Relaxed crystal structures

Bi3SCl7 (P3m1), relaxed in r2SCAN+rVV10:
{"group": "P3m1", "cell": {"a": 7.978, "c": 5.975}, "sites": [["Bi", "3d", 0.1621, 0.8379, 0], ["S", "1a", 0, 0, 0.2503], ["Cl", "1b", "1/3", "2/3", 0.7168], ["Cl", "3d", 0.4981, 0.5019, 0.2451], ["Cl", "3d", 0.837, 0.163, 0.7397]]}

BiBr2Cl (C2/m), relaxed in r2SCAN+rVV10:
{"group": "C2/m", "cell": {"a": 7.151, "b": 12.081, "c": 6.734, "beta": 110.19}, "sites": [["Bi", "4g", 0, 0.1661, 0], ["Cl", "4i", 0.2233, 0, 0.2469], ["Br", "8j", 0.2535, 0.3329, 0.2586]]}

BiBrCl2 (Pnma), relaxed in r2SCAN+rVV10:
{"group": "Pnma", "cell": {"a": 7.987, "b": 8.789, "c": 6.352}, "sites": [["Bi", "4c", 0.9403, 0.25, 0.989], ["Br", "4c", 0.0453, 0.25, 0.3841], ["Cl", "8d", 0.1729, 0.0606, 0.8707]]}

BiCl2F (Pnma), relaxed in r2SCAN+rVV10:
{"group": "Pnma", "cell": {"a": 7.171, "b": 8.382, "c": 5.894}, "sites": [["Bi", "4c", 0.8936, 0.25, 0.0194], ["F", "4c", 0.1264, 0.25, 0.2519], ["Cl", "8d", 0.1226, 0.0532, 0.7653]]}

BiCl3 (P-3), relaxed in r2SCAN+rVV10:
{"group": "P-3", "cell": {"a": 7.491, "c": 4.357}, "sites": [["Bi", "2d", "1/3", "2/3", 0.3656], ["Cl", "6g", 0.3844, 0.2976, 0.2471]]}

BiCl3 (P63/m), no spin, relaxed in r2SCAN+rVV10:
{"group": "P6_3/m", "cell": {"a": 7.532, "c": 4.086}, "sites": [["Bi", "2c", "1/3", "2/3", 0.25], ["Cl", "6h", 0.3874, 0.2962, 0.25]]}

Bi2Br3Cl3 (P3), relaxed in r2SCAN+rVV10:
{"group": "P3", "cell": {"a": 7.784, "c": 4.442}, "sites": [["Bi", "1b", "1/3", "2/3", 0.37], ["Bi", "1c", "2/3", "1/3", 0.6113], ["Br", "3d", 0.6327, 0.7186, 0.7513], ["Cl", "3d", 0.3998, 0.3102, 0.2397]]}

BiCl3 (P63), relaxed in r2SCAN+D4:
{"group": "P6_3", "cell": {"a": 7.673, "c": 4.191}, "sites": [["Bi", "2b", "1/3", "2/3", 0.372], ["Cl", "6c", 0.3883, 0.2945, 0.2713]]}

Bi2Br3Cl3 (P-3), relaxed in r2SCAN+rVV10:
{"group": "P-3", "cell": {"a": 7.699, "c": 9.201}, "sites": [["Bi", "2d", "1/3", "2/3", 0.1807], ["Bi", "2d", "2/3", "1/3", 0.2896], ["Br", "6g", 0.6296, 0.7099, 0.3673], ["Cl", "6g", 0.392, 0.3026, 0.112]]}

Bi2Br3Cl3 (P-31m), relaxed in r2SCAN+rVV10:
{"group": "P-31m", "cell": {"a": 7.012, "c": 12.422}, "sites": [["Bi", "4h", "1/3", "2/3", 0.2397], ["Br", "6k", 0.3346, 0, 0.3739], ["Cl", "6k", 0.349, 0, 0.8815]]}

Bi2Br3Cl3 (P312), relaxed in r2SCAN+rVV10:
{"group": "P312", "cell": {"a": 7.03, "c": 12.355}, "sites": [["Bi", "1c", "1/3", "2/3", 0], ["Bi", "1e", "2/3", "1/3", 0], ["Bi", "1b", 0, 0, 0.5], ["Bi", "1d", "1/3", "2/3", 0.5], ["Cl", "6l", 0.3531, 0.0002, 0.1224], ["Br", "6l", 0.3299, 0.3331, 0.3647]]}

BiCl3 (P-3), relaxed in r2SCAN+D4:
{"group": "P-3", "cell": {"a": 7.493, "c": 4.515}, "sites": [["Bi", "2d", "1/3", "2/3", 0.3892], ["Cl", "6g", 0.3841, 0.2995, 0.248]]}
